Relaxed structures from a DFT study of interstitial Ni at the coherent twin boundary on (111) in Si (Fd-3m)

They can include metastable forms, forms that only their symmetry keeps from distorting, and reference structures, such as a clean host or a free molecule. Many lattices were held, and may come from another functional. Learned potentials proposed many of the starting structures, and made any amorphous part.

A periodic cell with the fault and a point defect at one site (1 Ni and 288 Si atoms), relaxed in r2SCAN:
289
Lattice="11.54 -6.6626 0 0 13.3252 0 0 0 37.7229" pbc="T T T"
Si 9.605 -3.328 2.323
Si 3.848 -0.004 2.331
Si 7.693 -0.002 2.34
Si 11.538 -0.003 2.34
Si 1.922 3.332 2.331
Si 5.779 3.334 2.323
Si 9.616 3.328 2.34
Si 3.846 6.66 2.34
Si 7.692 6.66 2.34
Si 11.536 6.658 2.331
Si 1.922 9.979 2.323
Si 5.769 9.991 2.34
Si 11.527 -4.438 3.094
Si 5.769 -1.113 3.124
Si 9.616 -1.113 3.125
Si 3.857 2.225 3.094
Si 7.692 2.218 3.125
Si 1.922 5.55 3.124
Si 5.769 5.549 3.125
Si 9.615 5.549 3.124
Si -0.001 8.881 3.125
Si 3.845 8.881 3.125
Si 7.692 8.881 3.125
Si 1.922 12.199 3.094
Si 11.511 -4.429 5.441
Si 3.872 2.234 5.441
Si 1.922 12.181 5.441
Si 5.768 -1.113 5.48
Si 9.616 -1.115 5.483
Si 7.69 2.217 5.483
Si 11.538 2.22 5.483
Si 1.922 5.549 5.48
Si 5.767 5.548 5.483
Si 9.615 5.549 5.48
Si 3.845 8.882 5.483
Si 7.693 8.88 5.483
Si 1.922 1.108 6.09
Si 3.846 -2.221 6.271
Si 7.691 -2.224 6.266
Si 5.766 1.105 6.271
Si 9.615 1.107 6.266
Si 0.001 4.439 6.271
Si 3.842 4.438 6.271
Si 7.692 4.439 6.266
Si 11.537 4.441 6.271
Si 1.922 7.77 6.266
Si 5.768 7.77 6.266
Si 9.617 7.768 6.271
Si 1.923 1.107 8.378
Si 9.632 -5.552 8.63
Si 3.834 -2.211 8.63
Si 7.686 -2.221 8.62
Si 5.751 1.111 8.63
Si 9.614 1.107 8.62
Si 0.004 4.423 8.63
Si 3.839 4.423 8.63
Si 7.697 4.441 8.619
Si 1.921 7.764 8.62
Si 5.768 7.77 8.62
Si 0.009 11.114 8.63
Si 9.61 -3.331 9.407
Si 0.049 0.026 9.38
Si 3.794 0.027 9.381
Si 7.684 0.001 9.406
Si 11.538 -0.011 9.406
Si 1.921 3.27 9.38
Si 5.773 3.331 9.408
Si 9.623 3.333 9.406
Si 3.845 6.651 9.406
Si 7.7 6.663 9.406
Si 1.922 9.985 9.408
Si 5.761 9.995 9.406
Ni 1.912 1.105 10.594
Si 9.61 -3.332 11.779
Si 0.049 0.026 11.807
Si 3.794 0.026 11.807
Si 7.684 0.001 11.78
Si 11.539 -0.012 11.78
Si 1.922 3.269 11.807
Si 5.773 3.331 11.779
Si 9.623 3.332 11.78
Si 3.845 6.651 11.78
Si 7.7 6.663 11.78
Si 1.922 9.985 11.779
Si 5.761 9.995 11.781
Si 9.632 -5.553 12.557
Si 3.834 -2.211 12.557
Si 7.687 -2.222 12.567
Si 5.752 1.11 12.556
Si 9.615 1.107 12.567
Si 0.004 4.422 12.557
Si 3.839 4.422 12.556
Si 7.697 4.441 12.567
Si 1.922 7.764 12.567
Si 5.768 7.769 12.567
Si 0.009 11.114 12.557
Si 1.923 1.107 12.81
Si 3.846 -2.222 14.916
Si 7.692 -2.224 14.92
Si 5.767 1.104 14.916
Si 9.615 1.107 14.921
Si 0.002 4.438 14.916
Si 3.842 4.438 14.916
Si 7.692 4.438 14.92
Si 11.538 4.441 14.916
Si 1.922 7.769 14.92
Si 5.769 7.769 14.921
Si 9.617 7.767 14.916
Si 1.922 1.107 15.098
Si 11.511 -4.43 15.746
Si 5.768 -1.114 15.706
Si 9.617 -1.115 15.704
Si 3.872 2.233 15.746
Si 7.69 2.216 15.703
Si 11.538 2.219 15.704
Si 1.922 5.548 15.706
Si 5.767 5.547 15.703
Si 9.616 5.549 15.706
Si 3.845 8.881 15.704
Si 7.693 8.879 15.704
Si 1.922 12.18 15.746
Si 11.528 -4.439 18.093
Si 5.77 -1.115 18.062
Si 9.616 -1.115 18.061
Si 3.858 2.224 18.093
Si 7.693 2.217 18.061
Si 1.923 5.549 18.062
Si 5.769 5.548 18.061
Si 9.616 5.548 18.062
Si 0 8.88 18.061
Si 3.846 8.88 18.061
Si 7.693 8.88 18.061
Si 1.923 12.197 18.093
Si 7.693 -0.004 18.847
Si 9.616 3.327 18.847
Si -0.001 6.659 18.847
Si 3.847 6.659 18.847
Si 7.692 6.659 18.847
Si 5.769 9.989 18.847
Si 9.606 -3.329 18.863
Si 3.849 -0.006 18.856
Si 1.923 3.331 18.856
Si 5.78 3.333 18.864
Si 11.536 6.657 18.857
Si 1.923 9.978 18.864
Si 9.612 -3.332 21.215
Si 3.849 -0.005 21.21
Si 7.694 -0.003 21.203
Si 1.924 3.329 21.209
Si 5.776 3.33 21.215
Si 9.617 3.327 21.203
Si 0 6.658 21.203
Si 3.847 6.659 21.203
Si 7.693 6.659 21.203
Si 11.539 6.658 21.21
Si 1.924 9.984 21.215
Si 5.77 9.99 21.203
Si 7.689 -2.222 21.994
Si 1.924 1.106 21.99
Si 5.772 1.107 21.991
Si 9.617 1.107 21.988
Si -0.001 4.439 21.991
Si 3.848 4.439 21.991
Si 7.698 4.44 21.994
Si 1.923 7.764 21.994
Si 5.77 7.769 21.988
Si 9.615 7.769 21.991
Si 0 11.098 21.992
Si 3.847 11.099 21.991
Si 7.692 -2.223 24.347
Si 1.924 1.106 24.345
Si 5.772 1.106 24.346
Si 9.618 1.106 24.343
Si 0.001 4.438 24.346
Si 3.848 4.439 24.345
Si 7.697 4.439 24.347
Si 1.924 7.766 24.347
Si 5.771 7.769 24.343
Si 9.617 7.769 24.346
Si 0.001 11.099 24.346
Si 3.848 11.1 24.346
Si 5.77 -1.114 25.131
Si 9.617 -1.114 25.128
Si 0.001 2.217 25.128
Si 3.848 2.217 25.128
Si 7.695 2.217 25.128
Si 1.924 5.547 25.131
Si 5.772 5.548 25.128
Si 9.619 5.549 25.131
Si 0.001 8.878 25.128
Si 3.848 8.879 25.128
Si 7.693 8.88 25.128
Si 1.924 12.21 25.128
Si 5.771 -1.114 27.482
Si 9.618 -1.114 27.481
Si 0.001 2.217 27.48
Si 3.848 2.217 27.48
Si 7.695 2.217 27.481
Si 1.925 5.548 27.482
Si 5.772 5.549 27.481
Si 9.619 5.549 27.482
Si 0.001 8.879 27.481
Si 3.848 8.879 27.481
Si 7.694 8.88 27.481
Si 1.925 12.211 27.48
Si 9.618 -3.335 28.268
Si 3.847 -0.003 28.268
Si 7.694 -0.003 28.268
Si 1.925 3.327 28.268
Si 5.772 3.328 28.268
Si 9.618 3.327 28.268
Si 0.001 6.658 28.268
Si 3.848 6.659 28.268
Si 7.695 6.659 28.268
Si 1.925 9.99 28.268
Si 5.771 9.99 28.268
Si 0.002 13.322 28.268
Si 9.617 -3.335 30.641
Si 3.847 -0.003 30.641
Si 7.694 -0.003 30.641
Si 1.924 3.327 30.641
Si 5.771 3.328 30.641
Si 9.618 3.328 30.641
Si 0.001 6.659 30.641
Si 3.848 6.659 30.641
Si 7.694 6.659 30.641
Si 1.924 9.99 30.641
Si 5.771 9.99 30.641
Si 0.002 13.322 30.641
Si 5.77 -1.113 31.426
Si 9.617 -1.114 31.428
Si 0.001 2.218 31.429
Si 3.848 2.218 31.429
Si 7.695 2.218 31.428
Si 1.924 5.548 31.427
Si 5.771 5.549 31.428
Si 9.618 5.549 31.427
Si 0.001 8.88 31.428
Si 3.848 8.88 31.428
Si 7.694 8.88 31.428
Si 1.925 12.211 31.429
Si 5.769 -1.113 33.778
Si 9.616 -1.113 33.781
Si 0 2.218 33.782
Si 3.847 2.218 33.782
Si 7.694 2.218 33.781
Si 1.924 5.548 33.778
Si 5.771 5.549 33.781
Si 9.618 5.55 33.778
Si 0 8.879 33.781
Si 3.847 8.879 33.781
Si 7.693 8.881 33.781
Si 1.924 12.211 33.782
Si 7.691 -2.223 34.562
Si 1.924 1.107 34.565
Si 5.771 1.107 34.563
Si 9.617 1.107 34.566
Si 0 4.439 34.564
Si 3.847 4.44 34.564
Si 7.696 4.44 34.562
Si 1.924 7.767 34.562
Si 5.77 7.77 34.566
Si 9.616 7.77 34.564
Si 0 11.1 34.564
Si 3.847 11.101 34.564
Si 7.688 -2.221 36.915
Si 11.538 -2.222 36.918
Si 1.923 1.108 36.919
Si 5.771 1.108 36.918
Si 9.616 1.107 36.921
Si 3.847 4.44 36.918
Si 7.697 4.441 36.915
Si 1.923 7.765 36.915
Si 5.769 7.77 36.921
Si 9.614 7.77 36.918
Si -0.001 11.1 36.918
Si 3.847 11.1 36.918
Si 9.611 -3.331 37.695
Si 3.848 -0.004 37.7
Si 7.693 -0.003 37.706
Si 1.923 3.33 37.7
Si 5.775 3.332 37.695
Si 9.616 3.328 37.706
Si -0.001 6.66 37.706
Si 3.847 6.66 37.706
Si 7.693 6.66 37.706
Si 11.538 6.659 37.7
Si 1.923 9.985 37.695
Si 5.769 9.991 37.706

A periodic cell with the fault and a point defect at one site (1 Ni and 288 Si atoms), relaxed in r2SCAN:
289
Lattice="11.54 -6.6626 0 0 13.3252 0 0 0 37.7229" pbc="T T T"
Ni 3.88 2.246 0.742
Si 5.769 -3.329 2.341
Si 9.618 -3.333 2.341
Si 3.845 0.002 2.338
Si 7.696 -0.003 2.342
Si 1.925 3.328 2.337
Si 5.765 3.328 2.33
Si 9.613 3.329 2.341
Si 0.002 6.661 2.341
Si 3.846 6.666 2.342
Si 7.69 6.66 2.341
Si 11.535 6.66 2.342
Si 1.922 9.996 2.341
Si 7.693 -4.442 3.125
Si 1.92 -1.107 3.122
Si 5.771 -1.106 3.121
Si 9.619 -1.113 3.126
Si 0.002 2.216 3.122
Si 7.687 2.216 3.12
Si 5.763 5.549 3.12
Si 9.613 5.55 3.126
Si 1.928 5.55 3.121
Si -0.001 8.883 3.125
Si 3.846 8.886 3.126
Si 3.844 2.219 3.152
Si 7.693 -4.442 5.48
Si 1.923 -1.111 5.478
Si 5.769 -1.111 5.478
Si 9.617 -1.111 5.481
Si 0 2.221 5.478
Si 3.847 2.221 5.5
Si 7.693 2.221 5.476
Si 1.923 5.551 5.477
Si 5.77 5.551 5.476
Si 9.616 5.552 5.481
Si 0 8.883 5.48
Si 3.846 8.883 5.481
Si 9.617 -5.552 6.264
Si 3.847 -2.221 6.264
Si 7.693 -2.221 6.264
Si 1.92 1.108 6.266
Si 5.775 1.108 6.267
Si 9.616 1.111 6.263
Si 0 4.441 6.264
Si 3.847 4.447 6.267
Si 7.692 4.441 6.264
Si 1.923 7.772 6.263
Si 5.77 7.772 6.263
Si 0 11.104 6.264
Si 9.616 -5.552 8.617
Si 3.846 -2.221 8.617
Si 7.692 -2.221 8.617
Si 1.922 1.11 8.62
Si 5.77 1.11 8.62
Si 9.616 1.11 8.617
Si 0 4.441 8.617
Si 3.846 4.442 8.62
Si 7.692 4.441 8.617
Si 1.922 7.773 8.617
Si 5.769 7.773 8.617
Si -0.001 11.104 8.617
Si 5.77 -3.332 9.405
Si 9.616 -3.331 9.405
Si -0.001 -0.001 9.407
Si 3.846 -0.001 9.406
Si 7.694 -0.001 9.406
Si 1.923 3.331 9.406
Si 5.77 3.331 9.407
Si 9.616 3.331 9.405
Si -0.001 6.662 9.405
Si 3.846 6.663 9.406
Si 7.693 6.662 9.405
Si 1.923 9.994 9.405
Si 5.77 -3.331 11.78
Si 9.616 -3.331 11.779
Si -0.001 0 11.781
Si 3.846 0 11.78
Si 7.693 0 11.78
Si 1.923 3.331 11.78
Si 5.77 3.331 11.781
Si 9.616 3.331 11.779
Si 0 6.662 11.78
Si 3.846 6.663 11.78
Si 7.693 6.663 11.779
Si 1.923 9.994 11.779
Si 9.616 -5.552 12.568
Si 3.846 -2.221 12.568
Si 7.693 -2.221 12.568
Si 1.923 1.11 12.568
Si 5.769 1.11 12.568
Si 9.616 1.11 12.568
Si -0.001 4.441 12.568
Si 3.846 4.442 12.568
Si 7.693 4.442 12.568
Si 1.922 7.773 12.568
Si 5.769 7.773 12.568
Si -0.001 11.104 12.568
Si 9.616 -5.552 14.921
Si 3.846 -2.221 14.921
Si 7.693 -2.221 14.921
Si 1.923 1.11 14.921
Si 5.77 1.11 14.922
Si 9.616 1.111 14.921
Si 0 4.442 14.921
Si 3.846 4.442 14.921
Si 7.693 4.442 14.921
Si 1.923 7.773 14.921
Si 5.77 7.773 14.921
Si 0 11.104 14.921
Si 7.693 -4.442 15.706
Si 1.923 -1.111 15.706
Si 5.77 -1.111 15.706
Si 9.616 -1.11 15.706
Si 0 2.221 15.706
Si 3.846 2.221 15.706
Si 7.693 2.221 15.706
Si 1.923 5.552 15.706
Si 5.77 5.552 15.706
Si 9.616 5.552 15.706
Si 0 8.883 15.706
Si 3.846 8.883 15.706
Si 7.693 -4.442 18.061
Si 1.923 -1.11 18.061
Si 5.77 -1.111 18.061
Si 9.617 -1.11 18.061
Si 0 2.221 18.061
Si 3.847 2.221 18.061
Si 7.693 2.221 18.061
Si 1.923 5.552 18.061
Si 5.77 5.552 18.061
Si 9.617 5.552 18.061
Si 0 8.883 18.061
Si 3.847 8.883 18.061
Si 5.77 -3.331 18.846
Si 9.616 -3.331 18.846
Si 0 0 18.846
Si 3.846 0 18.846
Si 7.693 0 18.846
Si 1.923 3.331 18.846
Si 5.77 3.331 18.846
Si 9.616 3.331 18.846
Si 0 6.663 18.846
Si 3.846 6.663 18.846
Si 7.693 6.663 18.846
Si 1.923 9.994 18.846
Si 5.77 -3.331 21.201
Si 9.617 -3.331 21.201
Si 0 0 21.202
Si 3.847 0 21.201
Si 7.693 0 21.201
Si 1.923 3.331 21.201
Si 5.77 3.331 21.201
Si 9.617 3.331 21.201
Si 0 6.663 21.201
Si 3.847 6.663 21.201
Si 7.693 6.663 21.201
Si 1.923 9.994 21.201
Si 9.616 -5.552 21.986
Si 3.847 -2.221 21.986
Si 7.693 -2.221 21.986
Si 1.923 1.11 21.986
Si 5.77 1.11 21.986
Si 9.617 1.11 21.986
Si 0 4.442 21.986
Si 3.847 4.442 21.986
Si 7.693 4.442 21.986
Si 1.923 7.773 21.986
Si 5.77 7.773 21.986
Si 0 11.104 21.986
Si 9.617 -5.552 24.342
Si 3.847 -2.221 24.341
Si 7.694 -2.221 24.342
Si 1.924 1.111 24.342
Si 5.77 1.11 24.342
Si 9.617 1.11 24.342
Si 0 4.442 24.341
Si 3.847 4.442 24.342
Si 7.694 4.442 24.342
Si 1.924 7.773 24.342
Si 5.77 7.773 24.342
Si 0 11.104 24.342
Si 7.693 -4.442 25.126
Si 1.924 -1.111 25.125
Si 5.77 -1.111 25.126
Si 9.617 -1.111 25.126
Si 0 2.221 25.126
Si 3.847 2.221 25.126
Si 7.694 2.221 25.126
Si 1.923 5.552 25.126
Si 5.77 5.552 25.126
Si 9.617 5.552 25.126
Si 0 8.883 25.126
Si 3.847 8.884 25.126
Si 7.694 -4.441 27.48
Si 1.924 -1.11 27.479
Si 5.771 -1.11 27.479
Si 9.618 -1.11 27.48
Si 0.001 2.221 27.479
Si 3.847 2.221 27.479
Si 7.694 2.221 27.479
Si 1.924 5.553 27.479
Si 5.771 5.552 27.479
Si 9.617 5.552 27.48
Si 0.001 8.884 27.48
Si 3.847 8.884 27.48
Si 5.771 -3.331 28.268
Si 9.617 -3.331 28.268
Si 0.001 0 28.266
Si 3.847 0 28.267
Si 7.694 0 28.266
Si 1.924 3.332 28.267
Si 5.771 3.332 28.267
Si 9.617 3.331 28.268
Si 0.001 6.663 28.268
Si 3.847 6.663 28.266
Si 7.694 6.663 28.268
Si 1.924 9.994 28.268
Si 5.771 -3.33 30.643
Si 9.618 -3.331 30.642
Si 0.002 0.001 30.64
Si 3.847 0 30.641
Si 7.693 0.001 30.64
Si 1.924 3.332 30.641
Si 5.771 3.332 30.641
Si 9.617 3.331 30.642
Si 0.001 6.663 30.643
Si 3.847 6.662 30.64
Si 7.693 6.663 30.642
Si 1.924 9.995 30.642
Si 7.694 -4.441 31.43
Si 1.924 -1.109 31.43
Si 5.771 -1.109 31.43
Si 9.617 -1.11 31.428
Si 0.002 2.221 31.43
Si 3.847 2.221 31.427
Si 7.693 2.221 31.431
Si 1.925 5.552 31.43
Si 5.77 5.552 31.431
Si 9.619 5.553 31.427
Si 0.001 8.884 31.43
Si 3.847 8.883 31.428
Si 7.694 -4.441 33.784
Si 1.924 -1.108 33.784
Si 5.771 -1.107 33.784
Si 9.614 -1.109 33.781
Si 0.003 2.22 33.784
Si 3.847 2.221 33.779
Si 7.691 2.219 33.785
Si 1.927 5.551 33.784
Si 5.767 5.551 33.785
Si 9.621 5.555 33.779
Si 0 8.883 33.784
Si 3.847 8.881 33.781
Si 9.619 -5.551 34.567
Si 3.848 -2.222 34.56
Si 7.693 -2.22 34.567
Si 1.929 1.114 34.571
Si 5.764 1.114 34.573
Si 9.616 1.111 34.567
Si 0 4.443 34.56
Si 3.847 4.435 34.573
Si 7.697 4.444 34.557
Si 1.924 7.772 34.567
Si 5.77 7.772 34.567
Si 0.002 11.105 34.567
Si 9.623 -5.549 36.922
Si 7.69 -2.216 36.922
Si 11.522 -2.207 36.913
Si 1.928 1.114 36.928
Si 5.765 1.118 36.929
Si 9.611 1.112 36.922
Si 3.85 4.432 36.929
Si 7.723 4.459 36.91
Si 1.926 7.768 36.922
Si 5.768 7.768 36.923
Si 0.006 11.108 36.922
Si 3.849 11.084 36.914
Si 9.612 -3.33 37.709
Si 0.005 0.003 37.713
Si 3.845 -0.03 37.7
Si 7.687 0.004 37.713
Si 11.538 0.007 37.709
Si 1.894 3.346 37.698
Si 9.626 3.331 37.709
Si 5.814 3.356 37.69
Si 3.847 6.654 37.713
Si 7.698 6.672 37.709
Si 1.923 9.99 37.709
Si 5.774 9.989 37.709

A periodic cell with the fault and a point defect at one site (1 Ni and 288 Si atoms), relaxed in r2SCAN:
289
Lattice="11.54 -6.6626 0 0 13.3252 0 0 0 37.7229" pbc="T T T"
Ni 0.974 1.66 1.167
Si 5.762 -3.325 2.34
Si 9.6 -3.321 2.348
Si 3.832 0.009 2.335
Si 7.684 0.005 2.34
Si 11.52 0.01 2.333
Si 5.783 3.331 2.347
Si 9.616 3.337 2.34
Si 3.842 6.661 2.34
Si 7.675 6.676 2.333
Si 1.93 9.983 2.346
Si 1.956 3.364 2.373
Si 11.528 6.619 2.372
Si 7.681 -4.433 3.128
Si 5.759 -1.103 3.123
Si 9.603 -1.103 3.128
Si 3.865 2.227 3.14
Si 7.701 2.221 3.13
Si 11.538 2.227 3.127
Si 1.903 5.576 3.123
Si 5.765 5.552 3.127
Si 9.586 5.559 3.124
Si 3.851 8.878 3.13
Si 1.928 12.197 3.139
Si 11.509 -4.422 3.165
Si 7.698 -4.443 5.483
Si 5.772 -1.112 5.48
Si 9.62 -1.114 5.483
Si 0.021 2.209 5.502
Si 3.863 2.218 5.491
Si 7.701 2.217 5.485
Si 5.774 5.55 5.483
Si 1.923 5.552 5.48
Si 9.616 5.552 5.481
Si 0.004 8.881 5.483
Si 3.854 8.879 5.485
Si 1.933 12.203 5.491
Si 9.623 -5.554 6.268
Si 3.856 -2.228 6.273
Si 7.696 -2.222 6.266
Si 1.944 1.099 6.272
Si 5.781 1.106 6.273
Si 9.624 1.106 6.269
Si 0.005 4.438 6.268
Si 3.849 4.442 6.265
Si 7.697 4.438 6.268
Si 1.929 7.772 6.268
Si 5.777 7.77 6.269
Si 0.001 11.102 6.265
Si 9.618 -5.554 8.621
Si 3.852 -2.225 8.625
Si 7.695 -2.222 8.62
Si 1.929 1.107 8.624
Si 5.776 1.107 8.625
Si 9.621 1.108 8.622
Si 0.002 4.441 8.621
Si 3.848 4.441 8.619
Si 7.695 4.439 8.621
Si 1.926 7.772 8.621
Si 5.774 7.77 8.622
Si 0.001 11.103 8.619
Si 5.775 -3.334 9.411
Si 9.619 -3.333 9.408
Si 0.003 -0.002 9.408
Si 3.852 -0.003 9.411
Si 7.698 -0.002 9.411
Si 1.926 3.33 9.407
Si 5.772 3.33 9.408
Si 9.619 3.329 9.409
Si 0.004 6.661 9.41
Si 3.85 6.661 9.409
Si 7.696 6.66 9.409
Si 1.925 9.993 9.408
Si 5.773 -3.333 11.784
Si 9.618 -3.332 11.782
Si 0.002 -0.001 11.782
Si 3.849 -0.002 11.784
Si 7.696 -0.001 11.784
Si 1.925 3.33 11.781
Si 5.771 3.331 11.782
Si 9.618 3.33 11.782
Si 0.002 6.662 11.783
Si 3.848 6.662 11.782
Si 7.695 6.661 11.783
Si 1.925 9.993 11.782
Si 9.618 -5.553 12.569
Si 3.848 -2.223 12.571
Si 7.695 -2.222 12.571
Si 1.925 1.109 12.569
Si 5.772 1.11 12.57
Si 9.619 1.11 12.571
Si 0.001 4.44 12.569
Si 3.848 4.441 12.57
Si 7.694 4.44 12.57
Si 1.925 7.772 12.57
Si 5.772 7.771 12.571
Si 0.001 11.103 12.57
Si 9.618 -5.552 14.923
Si 3.848 -2.221 14.923
Si 7.695 -2.221 14.924
Si 1.924 1.11 14.923
Si 5.771 1.11 14.923
Si 9.618 1.11 14.924
Si 0.001 4.441 14.922
Si 3.847 4.441 14.923
Si 7.694 4.441 14.923
Si 1.924 7.773 14.923
Si 5.771 7.772 14.923
Si 0.001 11.104 14.923
Si 7.694 -4.442 15.707
Si 1.924 -1.111 15.707
Si 5.771 -1.111 15.707
Si 9.618 -1.111 15.707
Si 0.001 2.221 15.707
Si 3.847 2.221 15.707
Si 7.694 2.221 15.707
Si 1.924 5.552 15.706
Si 5.771 5.552 15.707
Si 9.617 5.552 15.706
Si 0.001 8.883 15.707
Si 3.847 8.883 15.707
Si 7.694 -4.442 18.062
Si 1.924 -1.11 18.062
Si 5.77 -1.11 18.062
Si 9.617 -1.11 18.062
Si 0.001 2.221 18.061
Si 3.847 2.221 18.062
Si 7.694 2.221 18.062
Si 1.924 5.553 18.061
Si 5.77 5.552 18.062
Si 9.617 5.553 18.061
Si 0.001 8.884 18.062
Si 3.847 8.884 18.062
Si 5.77 -3.331 18.846
Si 9.617 -3.331 18.846
Si 0 0 18.846
Si 3.847 0 18.846
Si 7.694 0 18.846
Si 1.924 3.332 18.846
Si 5.77 3.331 18.846
Si 9.617 3.332 18.846
Si 0 6.663 18.846
Si 3.847 6.663 18.846
Si 7.694 6.663 18.846
Si 1.924 9.994 18.846
Si 5.77 -3.331 21.201
Si 9.617 -3.331 21.201
Si 0 0.001 21.201
Si 3.847 0.001 21.201
Si 7.693 0.001 21.201
Si 1.923 3.332 21.201
Si 5.77 3.332 21.201
Si 9.617 3.332 21.201
Si 0 6.663 21.201
Si 3.846 6.663 21.201
Si 7.693 6.663 21.201
Si 1.923 9.994 21.201
Si 9.616 -5.552 21.986
Si 3.846 -2.22 21.986
Si 7.693 -2.22 21.986
Si 1.923 1.111 21.986
Si 5.77 1.111 21.986
Si 9.616 1.111 21.985
Si 0 4.442 21.986
Si 3.846 4.442 21.986
Si 7.693 4.442 21.986
Si 1.923 7.773 21.986
Si 5.77 7.773 21.985
Si 0 11.105 21.986
Si 9.616 -5.551 24.341
Si 3.846 -2.22 24.34
Si 7.693 -2.22 24.341
Si 1.923 1.112 24.34
Si 5.769 1.112 24.34
Si 9.616 1.112 24.34
Si -0.001 4.443 24.341
Si 3.846 4.443 24.341
Si 7.693 4.443 24.34
Si 1.922 7.774 24.34
Si 5.769 7.774 24.34
Si -0.001 11.105 24.341
Si 7.692 -4.441 25.124
Si 1.922 -1.109 25.125
Si 5.769 -1.109 25.123
Si 9.616 -1.109 25.124
Si -0.001 2.222 25.124
Si 3.846 2.222 25.125
Si 7.692 2.222 25.124
Si 11.539 2.222 25.124
Si 1.922 5.553 25.124
Si 5.769 5.553 25.124
Si 9.616 5.553 25.124
Si 3.845 8.884 25.124
Si 7.691 -4.44 27.477
Si 11.539 -4.44 27.478
Si 1.922 -1.109 27.478
Si 5.768 -1.108 27.476
Si 9.615 -1.108 27.477
Si 3.845 2.222 27.478
Si 7.692 2.223 27.477
Si 11.539 2.222 27.477
Si 1.922 5.554 27.477
Si 5.769 5.554 27.477
Si 9.616 5.554 27.477
Si 3.845 8.885 27.477
Si 11.538 -6.661 28.266
Si 5.767 -3.329 28.263
Si 9.614 -3.329 28.263
Si 3.845 0.001 28.265
Si 7.691 0.002 28.263
Si 1.922 3.333 28.265
Si 5.768 3.333 28.264
Si 9.615 3.333 28.265
Si -0.001 6.664 28.266
Si 3.845 6.664 28.265
Si 7.692 6.664 28.265
Si 1.921 9.995 28.264
Si 11.538 -6.661 30.64
Si 5.766 -3.328 30.636
Si 9.612 -3.328 30.636
Si 3.845 0.002 30.639
Si 7.689 0.003 30.636
Si 11.538 0.001 30.64
Si 1.921 3.333 30.639
Si 5.768 3.334 30.638
Si 9.615 3.333 30.639
Si 3.845 6.665 30.639
Si 7.692 6.664 30.639
Si 1.92 9.996 30.638
Si 7.688 -4.438 31.423
Si 11.535 -4.438 31.423
Si 1.922 -1.109 31.426
Si 5.769 -1.109 31.427
Si 9.612 -1.106 31.423
Si 3.845 2.223 31.426
Si 7.69 2.224 31.425
Si 11.538 2.222 31.426
Si 1.923 5.554 31.428
Si 5.768 5.555 31.426
Si 9.616 5.553 31.428
Si 3.844 8.886 31.426
Si 7.683 -4.437 33.774
Si 11.52 -4.43 33.776
Si 1.919 -1.106 33.78
Si 5.768 -1.109 33.781
Si 9.607 -1.103 33.774
Si 3.841 2.224 33.779
Si 7.687 2.225 33.778
Si 11.535 2.222 33.779
Si 1.923 5.555 33.782
Si 5.767 5.556 33.779
Si 9.615 5.552 33.782
Si 3.841 8.888 33.778
Si 1.903 1.123 34.545
Si 3.844 -2.217 34.564
Si 7.691 -2.219 34.567
Si 11.53 -2.208 34.556
Si 5.766 1.112 34.564
Si 9.61 1.116 34.563
Si 3.847 4.442 34.568
Si 7.69 4.445 34.565
Si 1.92 7.776 34.565
Si 5.763 7.777 34.562
Si 9.602 7.776 34.557
Si 0.001 11.105 34.567
Si 3.861 -2.228 36.919
Si 7.705 -2.227 36.924
Si 11.536 -2.202 36.908
Si 1.955 1.092 36.881
Si 5.784 1.103 36.919
Si 9.613 1.117 36.918
Si 3.876 4.434 36.925
Si 7.7 4.443 36.92
Si 1.926 7.768 36.92
Si 5.762 7.773 36.918
Si 9.599 7.768 36.909
Si 0.021 11.082 36.924
Si 5.779 -3.336 37.707
Si 9.631 -3.339 37.711
Si 3.864 -0.01 37.698
Si 7.702 -0.005 37.707
Si 11.533 0.012 37.701
Si 5.789 3.319 37.714
Si 9.622 3.334 37.707
Si 1.933 3.375 37.677
Si 11.508 6.632 37.677
Si 3.847 6.657 37.707
Si 7.68 6.664 37.701
Si 1.944 9.985 37.714
